Relaxed point defects in Bi3SbTe6 (P21/m)

Each is one defect in a periodic cell, named by the atoms that it adds and removes. Nearby atoms may have rearranged, and its site needn't be the most stable one. Unless it was free, the lattice is the bulk crystal's, which may come from another functional.

One interstitial Se atom (Bi18Sb6SeTe36, charge +4), loosely relaxed in HSE06:
61
Lattice="13.0187 0 -0.0185 0 13.0211 0 -4.3224 0 12.6018" pbc="T T T"
Sb 10.538 9.72 0.383
Sb 11.09 1.144 0.518
Sb 10.722 5.515 0.507
Te 4.715 1.007 0.913
Te 4.744 9.686 0.945
Te 4.741 5.334 0.989
Te 12.302 11.805 1.499
Te 12.177 7.687 1.612
Bi 6.982 3.118 1.708
Bi 6.951 7.502 1.749
Bi 6.942 11.849 1.662
Te -0.354 3.622 1.858
Te 9.012 0.959 2.457
Te 8.932 5.317 2.681
Te 8.895 9.725 2.656
Te 1.456 5.314 3.178
Te 1.89 1.053 3.346
Te 1.805 9.695 3.354
Bi -0.883 1.083 4.342
Bi -0.939 9.772 4.398
Bi -1.176 5.477 4.638
Te 5.554 11.853 4.699
Te 5.542 3.279 4.784
Te 5.573 7.541 4.942
Bi 2.561 11.9 5.416
Bi 2.501 3.159 5.528
Bi 2.479 7.641 5.701
Te 9.106 0.961 6.267
Te -0.44 11.967 6.347
Te -0.486 3.19 6.396
Te 9.008 5.288 6.441
Te 9.058 9.67 6.381
Te -0.498 7.686 6.472
Bi 5.981 1.089 6.661
Bi 5.971 9.691 6.97
Bi 5.832 5.471 7.063
Te 3.022 1.039 7.618
Te 2.893 5.385 7.744
Te 2.954 9.712 7.678
Bi 9.532 3.037 8.331
Bi 9.62 11.852 8.283
Bi 9.388 7.493 8.419
Te 6.691 3.084 9.238
Te 6.558 7.58 9.199
Te 6.924 11.482 9.598
Te -0.229 3.169 9.983
Te -0.28 7.509 10.04
Te -0.278 11.814 9.996
Te 5.449 0.742 10.517
Bi 1.668 0.972 10.876
Bi 1.707 5.375 10.932
Bi 1.71 9.63 10.889
Te -3.484 9.592 11.134
Te -3.446 0.986 11.184
Te -3.472 5.32 11.174
Te 3.91 3.246 11.644
Se 3.733 11.761 11.713
Te 3.988 7.495 11.757
Sb -1.817 3.134 12.304
Sb -1.89 7.429 12.331
Sb -1.897 11.727 12.298

One interstitial Se atom (Bi18Sb6SeTe36, charge +3, atomic moments summing to 0.6 μB), relaxed in HSE06:
61
Lattice="13.0187 0 -0.0185 0 13.0211 0 -4.3224 0 12.6018" pbc="T T T"
Sb 10.625 9.755 0.435
Sb 11.066 1.129 0.526
Sb 10.664 5.435 0.465
Te 4.687 0.99 0.919
Te 4.73 9.702 0.933
Te 4.726 5.339 0.957
Te 12.185 7.606 1.606
Te 12.351 11.816 1.636
Bi 6.981 3.105 1.717
Te -0.597 3.416 1.747
Bi 6.935 7.509 1.726
Bi 6.95 11.866 1.673
Te 8.994 0.974 2.53
Te 8.896 9.723 2.647
Te 8.906 5.317 2.659
Te 1.853 1.101 3.36
Te 1.8 5.464 3.419
Te 1.832 9.724 3.392
Bi -0.891 1.107 4.392
Bi -0.917 9.77 4.43
Bi -0.954 5.463 4.47
Te 5.552 11.853 4.697
Te 5.541 3.286 4.762
Te 5.562 7.536 4.895
Bi 2.52 3.253 5.523
Bi 2.565 11.925 5.469
Bi 2.504 7.595 5.631
Te 9.095 0.964 6.312
Te -0.454 3.246 6.393
Te 9.042 5.286 6.417
Te -0.472 7.633 6.439
Te 9.081 9.679 6.381
Te -0.426 11.961 6.376
Bi 5.958 1.096 6.641
Bi 5.885 5.467 7.026
Bi 5.936 9.689 6.979
Te 3.04 1.061 7.658
Te 2.996 9.797 7.734
Te 2.943 5.399 7.75
Bi 9.582 11.835 8.317
Bi 9.483 3.066 8.358
Bi 9.414 7.484 8.387
Te 6.63 3.099 9.202
Te 6.582 7.575 9.174
Te 6.86 11.446 9.569
Te -0.294 3.156 10.019
Te -0.281 7.513 10.02
Te -0.317 11.812 9.998
Te 5.358 0.709 10.344
Bi 1.606 0.969 10.863
Bi 1.713 5.364 10.904
Bi 1.743 9.648 10.855
Te -3.494 9.602 11.146
Te -3.499 0.974 11.227
Te -3.491 5.311 11.187
Te 3.905 3.204 11.641
Te 3.943 7.511 11.714
Se 3.744 11.764 11.697
Sb -1.882 3.126 12.346
Sb -1.875 7.416 12.321
Sb -1.887 11.715 12.327

One interstitial Se atom (Bi18Sb6SeTe36, charge +2), loosely relaxed in HSE06:
61
Lattice="13.0187 0 -0.0185 0 13.0211 0 -4.3224 0 12.6018" pbc="T T T"
Sb 10.422 1.445 0.169
Sb 10.538 5.477 0.404
Sb 10.186 9.542 0.366
Te 4.72 1.054 0.846
Te 4.683 5.328 0.903
Te 4.723 9.744 0.901
Se 0.769 10.65 1.328
Te 12.18 3.316 1.439
Te 12.079 7.588 1.491
Bi 6.818 11.909 1.747
Bi 6.914 3.253 1.77
Bi 6.8 7.527 1.805
Te 11.625 11.928 1.848
Te 8.979 1.033 2.546
Te 8.869 5.379 2.68
Te 8.737 9.662 2.734
Te 2.042 1.076 3.378
Te 1.982 5.47 3.369
Te 1.844 9.869 3.531
Bi -0.765 1.182 4.24
Bi -0.792 5.463 4.306
Bi -0.988 9.738 4.494
Te 5.687 3.253 4.825
Te 5.655 7.562 4.896
Te 5.593 11.919 4.872
Bi 2.691 3.261 5.448
Bi 2.703 7.43 5.706
Bi 2.654 12.091 5.681
Te 9.102 1.094 6.216
Te -0.366 3.29 6.287
Te 9.132 5.385 6.31
Te 9.092 9.728 6.299
Te -0.494 12.028 6.266
Te -0.402 7.553 6.381
Bi 6.094 1.071 7.047
Bi 6.126 5.4 7.055
Bi 6.021 9.776 7.107
Te 3.109 1.204 7.78
Te 3.085 5.395 7.755
Te 3.066 9.761 7.786
Bi 9.513 11.95 8.207
Bi 9.52 3.202 8.273
Bi 9.477 7.572 8.322
Te 6.752 3.206 9.232
Te 6.701 7.57 9.236
Te 6.751 11.934 9.21
Te 0.062 11.936 9.682
Te -0.223 3.203 9.941
Te -0.231 7.553 9.964
Bi 1.859 1.057 10.832
Bi 1.592 5.398 10.842
Bi 1.86 9.774 10.842
Te -3.279 9.752 10.925
Te -3.403 0.967 11.108
Te -3.514 5.35 11.066
Te 4.041 3.254 11.708
Te 3.938 11.878 11.718
Te 3.982 7.55 11.773
Sb -1.525 11.93 11.997
Sb -1.902 3.16 12.215
Sb -1.926 7.477 12.201

One interstitial Se atom (Bi18Sb6SeTe36, charge +1, atomic moments summing to 0.7 μB), relaxed in HSE06:
61
Lattice="13.0187 0 -0.0185 0 13.0211 0 -4.3224 0 12.6018" pbc="T T T"
Sb 10.707 1.212 0.296
Sb 10.517 5.603 0.385
Te 4.711 1.155 0.837
Te 4.724 9.819 0.86
Te 4.734 5.435 0.974
Te 12.168 3.363 1.48
Te 12.268 7.67 1.51
Bi 6.852 11.984 1.531
Te 12.409 12.078 1.458
Bi 6.992 3.266 1.735
Bi 6.708 7.524 1.866
Te 8.97 9.839 2.113
Te 8.976 1.08 2.525
Te 8.889 5.477 2.688
Te 1.997 1.142 3.392
Te 1.936 5.449 3.409
Te 2.056 9.766 3.402
Se 9.413 11.419 4.046
Bi -0.784 1.12 4.331
Bi -0.742 9.834 4.309
Bi -0.81 5.445 4.408
Te 5.654 3.233 4.918
Te 5.656 11.906 4.862
Te 5.615 7.518 4.967
Bi 2.706 11.935 5.498
Bi 2.672 3.26 5.563
Bi 2.621 7.592 5.609
Te 9.074 0.988 6.256
Te -0.414 3.248 6.345
Te -0.437 7.645 6.335
Te 9.101 9.564 6.346
Te -0.381 11.97 6.303
Te 9.07 5.37 6.392
Bi 6.006 1.038 7.062
Bi 6.015 9.745 7.076
Bi 6.005 5.359 7.176
Te 3.034 1.087 7.739
Te 3.02 9.796 7.737
Te 3.006 5.422 7.815
Bi 9.498 11.827 8.218
Bi 9.498 3.117 8.293
Bi 9.413 7.422 8.475
Te 6.747 3.158 9.287
Te 6.62 7.563 9.305
Te 6.766 11.884 9.26
Te -0.216 11.983 9.923
Te -0.231 3.418 9.958
Te -0.298 7.615 10.02
Bi 1.798 1.167 10.769
Bi 1.778 9.811 10.807
Bi 1.802 5.514 10.879
Te -3.442 1.075 11.07
Te -3.378 9.724 11.137
Te -3.561 5.381 11.154
Te 3.874 12.025 11.51
Te 3.968 3.313 11.681
Te 3.919 7.709 11.9
Sb -1.896 3.182 12.206
Sb -1.894 7.423 12.334
Sb -1.753 11.96 12.274
Sb 6.979 9.93 12.584

One interstitial Se atom (Bi18Sb6SeTe36), relaxed in HSE06:
61
Lattice="13.0187 0 -0.0185 0 13.0211 0 -4.3224 0 12.6018" pbc="T T T"
Sb 10.575 1.132 0.375
Sb 10.522 5.459 0.389
Sb 10.567 9.813 0.391
Te 4.729 1.051 0.815
Te 4.749 9.731 0.802
Te 4.708 5.392 0.903
Te 12.158 3.28 1.492
Te 12.15 7.595 1.493
Te 12.183 11.948 1.5
Bi 6.877 3.193 1.741
Bi 6.893 11.879 1.666
Bi 6.871 7.558 1.759
Te 8.884 1.027 2.611
Te 8.877 9.752 2.631
Te 8.866 5.385 2.657
Te 1.867 1.13 3.299
Te 1.932 5.402 3.348
Te 1.876 9.704 3.302
Bi -0.867 1.113 4.281
Bi -0.836 5.442 4.284
Bi -0.864 9.781 4.28
Se 5.404 10.619 4.391
Te 5.568 0.248 4.508
Te 5.619 3.378 4.905
Te 5.658 7.279 4.977
Bi 2.745 11.894 5.334
Bi 2.629 3.241 5.509
Bi 2.622 7.558 5.522
Te -0.253 11.947 6.21
Te -0.457 3.272 6.276
Te -0.438 7.604 6.267
Te 9.063 1.062 6.41
Te 9.025 5.361 6.409
Te 9.139 9.683 6.364
Bi 6.007 9.565 6.956
Bi 6.003 5.343 7.345
Bi 6.017 1.174 7.359
Te 3.034 9.776 7.639
Te 2.994 1.021 7.693
Te 2.955 5.402 7.75
Bi 9.555 3.204 8.389
Bi 9.462 7.521 8.392
Bi 9.442 11.861 8.355
Te 6.644 11.844 9.184
Te 6.681 7.582 9.333
Te 6.86 3.252 9.559
Te -0.214 3.225 9.924
Te -0.235 7.522 9.917
Te -0.239 11.892 9.885
Bi 1.783 1.048 10.761
Bi 1.764 9.718 10.766
Bi 1.786 5.392 10.861
Te -3.471 1.001 11.124
Te -3.472 5.359 11.147
Te -3.487 9.695 11.116
Te 3.919 3.204 11.71
Te 3.909 7.555 11.74
Te 3.926 11.882 11.655
Sb -1.815 3.115 12.224
Sb -1.833 7.473 12.22
Sb -1.841 11.822 12.187

One interstitial Se atom (Bi18Sb6SeTe36, charge -2), relaxed in HSE06:
61
Lattice="13.0187 0 -0.0185 0 13.0211 0 -4.3224 0 12.6018" pbc="T T T"
Sb 10.568 1.185 0.393
Sb 10.684 5.513 0.391
Sb 10.536 9.847 0.402
Te 4.555 5.376 0.741
Te 4.72 1.107 0.85
Te 4.744 9.772 0.894
Te 12.161 11.985 1.373
Bi 6.955 3.298 1.637
Te 12.181 3.281 1.561
Te 12.144 7.681 1.589
Bi 6.946 7.555 1.658
Bi 6.867 11.939 1.707
Te 8.815 1.184 2.611
Te 8.927 5.431 2.593
Te 8.787 9.7 2.642
Te 1.934 1.078 3.308
Te 1.942 5.449 3.306
Te 1.871 9.808 3.335
Se 10.012 11.924 4.266
Bi -0.778 5.455 4.411
Bi -0.895 0.981 4.451
Bi -0.922 9.915 4.605
Te 5.713 3.237 4.767
Te 5.72 7.574 4.766
Te 5.791 11.919 4.79
Bi 2.684 3.233 5.449
Bi 2.784 11.937 5.362
Bi 2.683 7.63 5.451
Te 9.275 1.099 6.397
Te -0.288 3.304 6.352
Te 9.202 5.413 6.374
Te -0.244 7.496 6.436
Te 9.286 9.701 6.434
Te -0.119 12.012 6.481
Bi 6.096 1.105 6.99
Bi 6.079 5.414 6.957
Bi 6.096 9.721 6.984
Te 3.131 1.085 7.639
Te 3.115 5.428 7.647
Te 3.137 9.781 7.651
Bi 9.467 3.254 8.393
Bi 9.463 7.548 8.449
Bi 9.5 11.93 8.437
Te 6.663 11.907 9.145
Te 6.642 3.241 9.176
Te 6.624 7.553 9.175
Te -0.318 3.183 9.937
Te -0.337 7.655 10.002
Te -0.292 11.915 10.006
Bi 1.705 5.422 10.734
Bi 1.755 1.098 10.82
Bi 1.763 9.743 10.863
Te -3.515 1.033 11.125
Te -3.539 9.718 11.134
Te -3.489 5.401 11.237
Te 3.876 3.3 11.545
Te 3.885 7.532 11.568
Te 3.941 11.926 11.673
Sb -1.806 3.246 12.323
Sb -1.896 7.516 12.341
Sb -1.963 11.888 12.26

One interstitial Se atom (Bi18Sb6SeTe36, charge -4), relaxed in HSE06:
61
Lattice="13.0187 0 -0.0185 0 13.0211 0 -4.3224 0 12.6018" pbc="T T T"
Sb 10.423 5.799 0.255
Te 4.272 5.358 0.63
Te 4.779 1.126 0.827
Sb 10.817 1.541 0.821
Te 4.581 9.913 0.804
Sb 10.47 10.203 0.986
Te 12.23 3.86 1.336
Bi 6.478 7.536 1.472
Te 12.05 7.778 1.462
Bi 6.731 3.45 1.62
Te 0.073 11.407 1.565
Bi 7.329 12.071 2.08
Te 8.741 5.646 2.499
Te 8.836 1.834 2.79
Te 8.282 9.242 2.798
Se 9.976 11.758 3.062
Te 2.305 1.036 3.314
Bi -0.666 0.587 3.374
Te 1.97 5.421 3.474
Te 2.286 9.451 3.625
Bi -0.856 5.337 4.293
Bi -0.551 9.649 4.33
Te 5.589 3.2 4.831
Te 5.58 7.445 4.831
Te 5.717 11.89 4.875
Bi 2.489 3.101 5.518
Bi 2.665 11.873 5.579
Bi 2.689 7.415 5.769
Te -0.546 2.979 5.946
Te -0.335 11.893 6.146
Te 9.084 5.339 6.218
Te 9.116 0.999 6.317
Te 9.191 9.768 6.298
Te -0.412 7.443 6.373
Bi 6.06 1.032 7.005
Bi 6.054 5.305 7.035
Bi 6.116 9.678 7.023
Te 3.052 0.996 7.714
Te 3.152 9.743 7.811
Te 3.129 5.132 7.915
Bi 9.573 7.51 8.215
Bi 9.508 3.176 8.271
Bi 9.467 11.901 8.382
Te 6.747 3.197 9.214
Te 6.79 7.536 9.175
Te 6.654 11.83 9.158
Te -0.205 12.117 9.726
Te -0.261 3.231 9.767
Te -0.251 7.806 9.853
Bi 1.694 5.456 10.682
Bi 1.825 1.131 10.841
Bi 1.753 9.972 10.836
Te -3.487 5.508 10.942
Te -3.611 1.044 10.972
Te -3.503 9.842 10.977
Te 3.829 3.423 11.639
Te 3.728 7.727 11.572
Te 3.905 12.06 11.805
Sb -1.87 11.982 12.013
Sb -1.864 3.318 12.069
Sb -1.829 7.668 12.148

One interstitial Se atom (Bi18Sb6SeTe36, charge -1, atomic moments summing to 0.6 μB), relaxed in HSE06:
61
Lattice="13.0187 0 -0.0185 0 13.0211 0 -4.3224 0 12.6018" pbc="T T T"
Sb 10.568 1.216 0.384
Sb 10.614 5.56 0.4
Sb 10.603 9.893 0.4
Te 4.734 1.138 0.83
Te 4.646 5.465 0.791
Te 4.725 9.806 0.886
Te 12.178 12.036 1.447
Te 12.174 3.324 1.528
Bi 6.944 3.311 1.628
Te 12.168 7.693 1.569
Bi 6.864 7.584 1.691
Bi 6.869 11.987 1.681
Te 8.819 1.206 2.597
Te 8.883 5.469 2.614
Te 8.842 9.81 2.632
Te 1.989 1.087 3.301
Te 1.962 5.452 3.302
Te 1.88 9.787 3.346
Bi -0.811 1.009 4.335
Se 9.83 11.877 4.35
Bi -0.764 5.446 4.376
Bi -0.873 9.867 4.563
Te 5.708 3.219 4.785
Te 5.709 7.558 4.813
Te 5.767 11.89 4.803
Bi 2.76 11.922 5.399
Bi 2.692 3.237 5.455
Bi 2.682 7.604 5.467
Te -0.341 3.236 6.289
Te 9.246 0.989 6.356
Te 9.202 5.373 6.404
Te -0.287 7.523 6.397
Te 9.257 9.61 6.448
Te -0.209 12.022 6.418
Bi 6.098 1.054 6.985
Bi 6.083 5.376 6.997
Bi 6.085 9.704 7.026
Te 3.116 1.082 7.649
Te 3.099 5.419 7.666
Te 3.11 9.77 7.669
Bi 9.494 3.17 8.378
Bi 9.489 11.829 8.403
Bi 9.44 7.487 8.479
Te 6.681 3.206 9.187
Te 6.606 7.523 9.209
Te 6.675 11.894 9.179
Te -0.287 3.264 9.935
Te -0.323 7.666 9.986
Te -0.263 11.948 9.975
Bi 1.783 1.135 10.799
Bi 1.742 5.471 10.753
Bi 1.764 9.775 10.853
Te -3.494 1.059 11.134
Te -3.513 9.734 11.148
Te -3.498 5.37 11.2
Te 3.908 3.332 11.554
Te 3.905 7.591 11.65
Te 3.935 11.954 11.654
Sb -1.852 3.185 12.273
Sb -1.883 7.489 12.318
Sb -1.897 11.87 12.25
